Relaxed structures: P63/mmc TiSe(10-10) on P42/nmc Nb4O5(101)

5 cells of TiSe(10-10) on 2 of Nb4O5(101), with [0001] along [010]; the film is strained by −1.6% and −4.0% in the plane and +2.2% along its normal. The learned potential PET-MAD placed the film on the substrate, for up to three pairs of terminations. DFT then relaxed up to 6 Å on each side of the interface, with the rest of the substrate held and the rest of the film rigid, and the same atoms of each slab alone.

The interface (48 Nb, 60 O, 40 Se and 40 Ti atoms), relaxed in r2SCAN+rVV10:
188
Lattice="6.6448 0 0 0 16.3944 0 0 0 38.4" pbc="T T F"
O 0.005 6.953 7.133
O 0.005 15.15 7.133
Nb 0.003 0.782 7.707
Nb 0.003 8.98 7.707
Nb 1.904 6.459 8.032
Nb 4.752 6.46 8.034
Nb 1.904 14.656 8.032
Nb 4.752 14.657 8.034
O 1.861 0.4 8.116
O 4.79 0.402 8.114
O 1.435 4.536 8.116
O 5.214 4.536 8.111
O 1.861 8.597 8.116
O 4.79 8.6 8.114
O 1.435 12.733 8.116
O 5.214 12.733 8.111
Nb 3.325 4.119 9.025
Nb 3.325 12.316 9.025
Nb 0.002 3.363 9.065
Nb 0.002 11.56 9.065
O 1.924 2.764 9.849
O 4.724 2.766 9.848
O 1.924 10.961 9.849
O 4.724 10.963 9.848
O 1.438 6.83 9.908
O 5.209 6.833 9.915
O 1.438 15.028 9.908
O 5.209 15.03 9.915
Nb 1.395 0.781 10.157
Nb 5.258 0.783 10.157
Nb 1.395 8.979 10.157
Nb 5.258 8.98 10.157
Nb 3.325 6.16 10.672
Nb 3.325 14.357 10.672
O 3.324 0.185 10.949
O 0.003 4.171 10.947
O 3.324 8.382 10.949
O 0.003 12.368 10.947
Nb 0.003 6.428 11.403
Nb 0.003 14.625 11.403
Nb 1.979 3.638 11.821
Nb 4.668 3.636 11.822
Nb 1.979 11.835 11.821
Nb 4.668 11.833 11.822
O 1.414 1.677 12.107
O 5.234 1.679 12.108
O 1.891 5.762 12.116
O 4.759 5.759 12.115
O 1.414 9.874 12.107
O 5.234 9.876 12.108
O 1.891 13.959 12.116
O 4.759 13.956 12.115
Nb 0 0.39 12.948
Nb 0 8.587 12.948
Nb 3.322 1.133 12.954
Nb 3.322 9.331 12.954
O 1.9 16.232 13.748
O 1.409 3.972 13.786
O 5.224 3.975 13.784
O 1.897 8.052 13.78
O 4.758 8.063 13.798
O 1.421 12.152 13.796
O 5.227 12.159 13.8
O 4.747 16.247 13.778
Nb 1.345 6.084 14.106
Nb 5.307 6.098 14.113
Nb 1.349 14.265 14.096
Nb 5.299 14.278 14.103
Nb 3.313 3.324 14.511
Nb 3.326 11.522 14.538
O 6.625 1.408 14.902
O 3.325 5.47 14.935
O 6.636 9.607 14.925
O 3.322 13.688 14.959
Nb 6.63 3.601 15.254
Nb 0.002 11.791 15.278
Nb 1.934 0.8 15.646
Nb 4.66 0.806 15.725
Nb 1.966 9.006 15.709
Nb 4.667 9.05 15.753
O 1.897 2.94 15.98
O 4.716 2.938 15.971
O 1.926 11.157 16.025
O 4.726 11.168 16.035
O 1.434 15.188 16.02
O 5.217 15.2 16.038
O 1.467 6.991 16.061
O 5.265 7.06 16.093
Nb 3.395 6.459 16.789
Nb 0.034 5.74 16.938
Nb 6.634 13.94 16.866
Nb 3.328 14.639 16.871
O 1.362 1.111 17.57
O 1.446 9.33 17.673
O 4.789 13.348 17.707
O 4.985 1.231 17.776
O 2.014 5.129 17.794
O 4.722 5.204 17.761
O 4.922 9.399 17.788
Nb 1.299 3.179 17.904
Nb 5.357 3.289 17.868
Nb 1.287 11.497 17.922
Nb 5.356 11.458 17.976
O 1.878 13.562 17.987
Nb 3.185 0.617 18.268
Nb 3.156 8.889 18.486
O 2.993 10.92 19.25
O 2.688 2.242 19.402
Ti 2.892 6.119 19.418
Ti 2.1 14.777 19.646
Se 0.222 6.305 19.889
Se 6.641 16.103 19.904
Se 6.552 9.655 20.109
Se 0.087 12.741 20.106
Se 6.51 3.019 20.182
Ti 1.82 1.378 20.824
Ti 1.954 10.944 20.84
Ti 5.171 7.686 21.12
Ti 1.757 8.053 21.141
Ti 5.275 14.497 21.346
Ti 5.25 4.771 21.39
Ti 5.202 1.242 21.453
Ti 5.227 11.316 21.516
Se 3.298 6.218 22.036
Se 3.304 12.887 21.96
Se 3.3 16.034 21.956
Se 3.463 3.013 22.131
Se 3.559 9.491 22.151
Se 0.33 1.352 23.124
Se 0.363 4.638 23.11
Se 0.162 7.925 23.11
Se 0.337 14.475 23.111
Se 0.36 11.205 23.188
Ti 5.158 16.066 23.84
Ti 5.148 6.184 23.892
Ti 5.158 12.826 23.923
Ti 5.207 3.039 24
Ti 5.201 9.658 24.101
Ti 1.86 6.397 24.236
Ti 1.899 9.433 24.159
Ti 1.907 2.933 24.283
Ti 1.885 12.906 24.324
Ti 1.883 16.124 24.308
Se 3.637 1.34 25.2
Se 3.556 4.646 25.21
Se 3.635 7.905 25.197
Se 3.538 11.206 25.212
Se 3.623 14.485 25.204
Se 0.204 2.997 26.188
Se 0.204 6.276 26.188
Se 0.204 9.555 26.188
Se 0.204 12.834 26.188
Se 0.204 16.113 26.188
Ti 1.82 1.357 27.26
Ti 5.23 1.358 27.259
Ti 1.82 4.636 27.26
Ti 5.23 4.637 27.259
Ti 1.82 7.914 27.26
Ti 5.23 7.916 27.259
Ti 1.82 11.193 27.26
Ti 5.23 11.195 27.259
Ti 1.82 14.472 27.26
Ti 5.23 14.474 27.259
Se 3.523 2.997 28.118
Se 3.523 6.276 28.118
Se 3.523 9.555 28.118
Se 3.523 12.834 28.118
Se 3.523 16.113 28.118
Se 0.201 1.361 29.369
Se 0.201 4.64 29.369
Se 0.201 7.918 29.369
Se 0.201 11.197 29.369
Se 0.201 14.476 29.369
Ti 2.063 2.999 30.054
Ti 4.987 3.002 30.051
Ti 2.063 6.278 30.054
Ti 4.987 6.281 30.051
Ti 2.063 9.557 30.054
Ti 4.987 9.56 30.051
Ti 2.063 12.836 30.054
Ti 4.987 12.839 30.051
Ti 2.063 16.115 30.054
Ti 4.987 16.118 30.051
Se 3.526 1.361 31.404
Se 3.526 4.64 31.404
Se 3.526 7.919 31.404
Se 3.526 11.198 31.404
Se 3.526 14.477 31.404

The strained slab of P63/mmc TiSe(10-10) alone (40 Se and 40 Ti atoms), relaxed in r2SCAN+rVV10:
80
Lattice="6.6448 0 0 0 16.3944 0 0 0 25.6" pbc="T T F"
Se 0.271 3.039 7.1
Se 0.271 6.318 7.1
Se 0.271 9.597 7.1
Se 0.271 12.876 7.1
Se 0.271 16.155 7.1
Ti 1.784 1.4 8.393
Ti 5.4 1.4 8.391
Ti 1.784 4.679 8.393
Ti 5.4 4.679 8.391
Ti 1.784 7.958 8.393
Ti 5.4 7.958 8.391
Ti 1.784 11.236 8.393
Ti 5.4 11.236 8.391
Ti 1.784 14.515 8.393
Ti 5.4 14.515 8.391
Se 3.593 3.039 9.106
Se 3.593 6.318 9.106
Se 3.593 9.597 9.106
Se 3.593 12.876 9.106
Se 3.593 16.155 9.106
Se 0.268 1.399 10.314
Se 0.268 4.678 10.314
Se 0.268 7.957 10.314
Se 0.268 11.236 10.314
Se 0.268 14.515 10.314
Ti 1.97 3.038 11.165
Ti 5.213 3.039 11.169
Ti 1.97 6.317 11.165
Ti 5.213 6.317 11.169
Ti 1.97 9.596 11.165
Ti 5.213 9.596 11.169
Ti 1.97 12.875 11.165
Ti 5.213 12.875 11.169
Ti 1.97 16.154 11.165
Ti 5.213 16.154 11.169
Se 3.591 1.399 12.285
Se 3.591 4.678 12.285
Se 3.591 7.957 12.285
Se 3.591 11.236 12.285
Se 3.591 14.515 12.285
Se 0.27 3.037 13.272
Se 0.27 6.316 13.272
Se 0.27 9.595 13.272
Se 0.27 12.874 13.272
Se 0.27 16.153 13.272
Ti 1.886 1.397 14.344
Ti 5.296 1.398 14.343
Ti 1.886 4.676 14.344
Ti 5.296 4.677 14.343
Ti 1.886 7.955 14.344
Ti 5.296 7.956 14.343
Ti 1.886 11.233 14.344
Ti 5.296 11.235 14.343
Ti 1.886 14.512 14.344
Ti 5.296 14.514 14.343
Se 3.59 3.037 15.202
Se 3.59 6.316 15.202
Se 3.59 9.595 15.202
Se 3.59 12.874 15.202
Se 3.59 16.153 15.202
Se 0.267 1.401 16.453
Se 0.267 4.68 16.453
Se 0.267 7.959 16.453
Se 0.267 11.238 16.453
Se 0.267 14.516 16.453
Ti 2.129 3.039 17.138
Ti 5.054 3.043 17.135
Ti 2.129 6.318 17.138
Ti 5.054 6.322 17.135
Ti 2.129 9.597 17.138
Ti 5.054 9.6 17.135
Ti 2.129 12.876 17.138
Ti 5.054 12.879 17.135
Ti 2.129 16.155 17.138
Ti 5.054 16.158 17.135
Se 3.592 1.401 18.488
Se 3.592 4.68 18.488
Se 3.592 7.959 18.488
Se 3.592 11.238 18.488
Se 3.592 14.517 18.488

The interface (48 Nb, 60 O, 40 Se and 40 Ti atoms), relaxed in r2SCAN+rVV10:
188
Lattice="6.6448 0 0 0 16.3944 0 0 0 38.4" pbc="T T F"
Nb 3.328 3.704 7.5
Nb 3.328 11.901 7.5
O 1.744 2.716 7.897
O 4.909 2.719 7.896
O 1.744 10.914 7.897
O 4.909 10.916 7.896
O 1.532 6.924 7.996
O 5.117 6.926 7.997
O 1.532 15.121 7.996
O 5.117 15.123 7.997
Nb 1.303 0.677 8.486
Nb 5.348 0.681 8.484
Nb 1.303 8.874 8.486
Nb 5.348 8.878 8.484
Nb 3.329 6.135 8.729
Nb 3.329 14.333 8.729
O 3.327 0.404 8.857
O 3.327 8.601 8.857
O 0.004 4.318 9.309
O 0.004 12.515 9.309
Nb 0.003 6.439 9.363
Nb 0.003 14.636 9.363
Nb 1.859 3.691 9.831
Nb 4.794 3.69 9.836
Nb 1.859 11.888 9.831
Nb 4.794 11.887 9.836
O 1.944 5.795 10.21
O 4.709 5.794 10.213
O 1.944 13.992 10.21
O 4.709 13.991 10.213
O 1.434 1.731 10.277
O 5.218 1.731 10.276
O 1.434 9.928 10.277
O 5.218 9.928 10.276
Nb 0.003 0.404 11.056
Nb 3.325 1.171 11.081
Nb 0.003 8.602 11.056
Nb 3.325 9.368 11.081
O 1.436 3.984 11.874
O 5.21 3.985 11.877
O 1.907 8.065 11.872
O 4.739 8.066 11.871
O 1.436 12.181 11.874
O 5.21 12.182 11.877
O 1.907 16.262 11.872
O 4.739 16.263 11.871
Nb 1.369 6.086 12.193
Nb 5.283 6.087 12.196
Nb 1.369 14.283 12.193
Nb 5.283 14.284 12.196
Nb 3.323 3.332 12.64
Nb 3.323 11.53 12.64
O 0 1.405 12.993
O 3.322 5.504 12.993
O 0 9.603 12.993
O 3.322 13.701 12.993
Nb 0 3.571 13.311
Nb 6.638 11.773 13.334
Nb 1.965 0.837 13.772
Nb 4.679 0.839 13.786
Nb 1.965 9.036 13.82
Nb 4.697 9.038 13.846
O 1.905 2.955 14.077
O 4.753 2.952 14.098
O 1.419 7.067 14.096
O 5.201 7.053 14.114
O 1.9 11.145 14.113
O 1.437 15.26 14.096
O 5.214 15.257 14.111
O 4.753 11.152 14.161
Nb 6.637 5.765 14.843
Nb 3.301 6.549 14.925
Nb 0.003 13.957 14.854
Nb 3.329 14.732 14.95
O 1.397 1.171 15.745
O 4.695 5.156 15.655
O 1.894 5.296 15.725
O 1.899 13.442 15.66
O 4.765 13.416 15.745
O 5.218 1.182 15.766
O 1.397 9.335 15.846
O 5.302 9.35 15.869
Nb 1.411 3.323 16.06
Nb 5.25 3.273 16.102
Nb 1.427 11.46 16.113
Nb 5.242 11.463 16.193
Nb 3.283 0.622 16.532
O 3.32 2.727 16.561
O 6.589 6.819 16.671
Nb 3.275 8.725 16.652
O 3.343 10.851 16.672
O 6.631 15.066 16.754
Nb 0.008 0.862 17.229
Nb 0.072 8.959 17.369
Nb 4.715 6.144 17.475
Nb 1.89 14.502 17.515
Nb 4.749 14.553 17.546
Nb 1.742 6.367 17.609
O 1.391 12.578 17.81
O 1.357 4.332 17.858
O 1.761 0.102 18.021
O 4.79 0.219 17.976
O 4.919 8.057 17.985
O 5.298 4.118 18.171
O 5.326 12.632 18.151
Nb 0.267 2.938 18.767
Nb 0.172 11.471 18.878
O 0.581 7.367 19.03
Se 2.922 2.282 19.633
Se 3.321 5.765 19.642
Se 3.072 8.83 19.71
Se 3.301 14.987 19.721
Ti 5.024 0.633 19.865
Ti 5.46 7.673 19.876
Se 2.955 11.826 19.892
Ti 1.265 0.303 19.963
Ti 4.852 3.785 20.147
Ti 5.057 13.212 20.105
Ti 1.526 7.15 20.842
Ti 4.763 10.304 20.899
Ti 1.601 4.104 21.032
Ti 1.559 13.666 20.996
Ti 1.533 10.146 21.102
Se 6.528 2.165 21.418
Se 6.282 15.266 21.519
Se 6.233 5.541 21.621
Se 6.492 11.946 21.778
Se 6.395 8.682 21.982
Se 3.167 0.54 22.587
Se 3.406 3.834 22.712
Se 3.241 7.11 22.784
Se 3.331 13.619 22.771
Se 3.213 10.358 22.914
Ti 1.519 2.324 23.523
Ti 1.49 5.383 23.534
Ti 1.477 15.186 23.489
Ti 1.53 8.668 23.75
Ti 1.504 12.115 23.722
Ti 4.803 2.034 23.87
Ti 4.868 11.919 23.886
Ti 4.811 15.455 23.887
Ti 4.831 5.537 23.967
Ti 4.847 8.746 23.988
Se 0.005 0.553 24.762
Se 6.504 3.794 24.804
Se 6.486 13.695 24.836
Se 6.569 7.059 24.887
Se 6.57 10.377 24.887
Se 3.156 2.177 25.823
Se 3.156 5.456 25.823
Se 3.156 8.735 25.823
Se 3.156 12.014 25.823
Se 3.156 15.293 25.823
Ti 1.537 0.538 26.895
Ti 4.772 0.537 26.895
Ti 1.537 3.817 26.895
Ti 4.772 3.816 26.895
Ti 1.537 7.096 26.895
Ti 4.772 7.094 26.895
Ti 1.537 10.375 26.895
Ti 4.772 10.373 26.895
Ti 1.537 13.654 26.895
Ti 4.772 13.652 26.895
Se 6.476 2.177 27.753
Se 6.476 5.456 27.753
Se 6.476 8.735 27.753
Se 6.476 12.014 27.753
Se 6.476 15.292 27.753
Se 3.153 0.541 29.005
Se 3.153 3.82 29.005
Se 3.153 7.098 29.005
Se 3.153 10.377 29.005
Se 3.153 13.656 29.005
Ti 1.295 2.182 29.686
Ti 5.015 2.179 29.689
Ti 1.295 5.461 29.686
Ti 5.015 5.458 29.689
Ti 1.295 8.74 29.686
Ti 5.015 8.737 29.689
Ti 1.295 12.019 29.686
Ti 5.015 12.016 29.689
Ti 1.295 15.298 29.686
Ti 5.015 15.295 29.689
Se 6.478 0.541 31.04
Se 6.478 3.82 31.04
Se 6.478 7.099 31.04
Se 6.478 10.378 31.04
Se 6.478 13.656 31.04
